Relaxed point defects in Sr5Bi2Te2 (R3)

Each is one defect in a periodic cell, named by the atoms that it adds and removes. Nearby atoms may have rearranged, and its site needn't be the most stable one. Unless it was free, the lattice is the bulk crystal's, which may come from another functional.

One Te vacancy (Bi18Sr45Te17), relaxed in r2SCAN+rVV10:
80
Lattice="-7.1346 -12.3575 0 0 24.715 0 7.1346 12.3575 -17.133" pbc="T T T"
Te 2.605 16 -16.417
Te 5.422 26.833 -16.417
Te 6.249 31.321 -16.435
Sr 3.461 9.211 -16.184
Sr 6.25 17.097 -16.163
Sr 4.548 23.105 -16.164
Te 1.79 6.354 -15.023
Te 0.709 10.688 -14.986
Te 4.628 19.979 -14.99
Sr 4.118 13.189 -14.873
Sr 0.789 21.67 -14.884
Sr 2.237 26.967 -14.862
Sr -0.012 16.471 -14.177
Bi 5.12 10.204 -13.496
Bi 2.831 24.064 -13.489
Bi -0.838 2.803 -13.444
Sr 3.577 17.305 -13.265
Sr 4.6 31.519 -13.272
Sr -1.101 12.94 -13.241
Sr 0.016 8.183 -12.981
Bi 1.875 14.267 -12.384
Bi 0.947 19.209 -12.365
Bi 4.27 28.293 -12.342
Sr -0.028 -0.037 -11.891
Sr 2.483 10.985 -11.782
Sr 3.488 21.387 -11.782
Sr 1.124 4.615 -11.599
Te -1.722 6.201 -10.702
Te 2.605 7.749 -10.711
Te -0.882 10.693 -10.72
Sr -2.621 2.502 -10.477
Sr -0.892 21.216 -10.458
Sr 3.379 25.739 -10.437
Te -2.497 -0.608 -9.31
Te 1.769 22.888 -9.306
Sr 0.787 13.421 -9.169
Sr -2.945 17.318 -9.168
Sr 2.24 18.694 -9.156
Sr 0.001 8.226 -8.467
Bi -2.008 14.338 -7.773
Bi 2.836 15.809 -7.778
Bi -0.822 19.294 -7.75
Sr -3.54 -3.279 -7.561
Sr -1.062 4.665 -7.583
Sr -2.507 10.93 -7.571
Sr 0.034 0.123 -7.366
Bi 1.903 5.997 -6.717
Bi -2.844 7.701 -6.665
Bi 0.959 10.968 -6.659
Sr -3.63 0.781 -6.076
Sr 0.008 16.473 -6.124
Sr 1.149 21.22 -6.057
Sr -4.589 15.133 -5.993
Te -1.7 -1.972 -5.031
Te -0.866 2.503 -5.019
Te -4.52 11.891 -5.005
Sr -3.659 5.107 -4.758
Sr -2.58 18.998 -4.762
Sr -0.883 12.972 -4.743
Te -5.341 2.25 -3.58
Te -2.471 15.874 -3.558
Te 0.726 18.957 -3.583
Sr 0.777 5.22 -3.475
Sr -3.025 9.073 -3.455
Sr -4.885 -1.873 -3.448
Sr 0.006 24.721 -2.776
Bi -4.294 -4.77 -2.091
Bi -2.004 6.107 -2.056
Bi -0.842 11.037 -2.049
Sr -1.074 21.201 -1.855
Sr -2.511 2.693 -1.84
Sr -3.544 13.186 -1.832
Sr 0.027 16.479 -1.556
Bi -6.18 -9.613 -0.961
Bi -5.242 10.166 -0.953
Bi -2.837 -0.536 -0.938
Sr 0.001 8.233 -0.426
Sr -3.639 17.264 -0.386
Sr -5.992 0.566 -0.319
Sr -4.637 6.891 -0.349
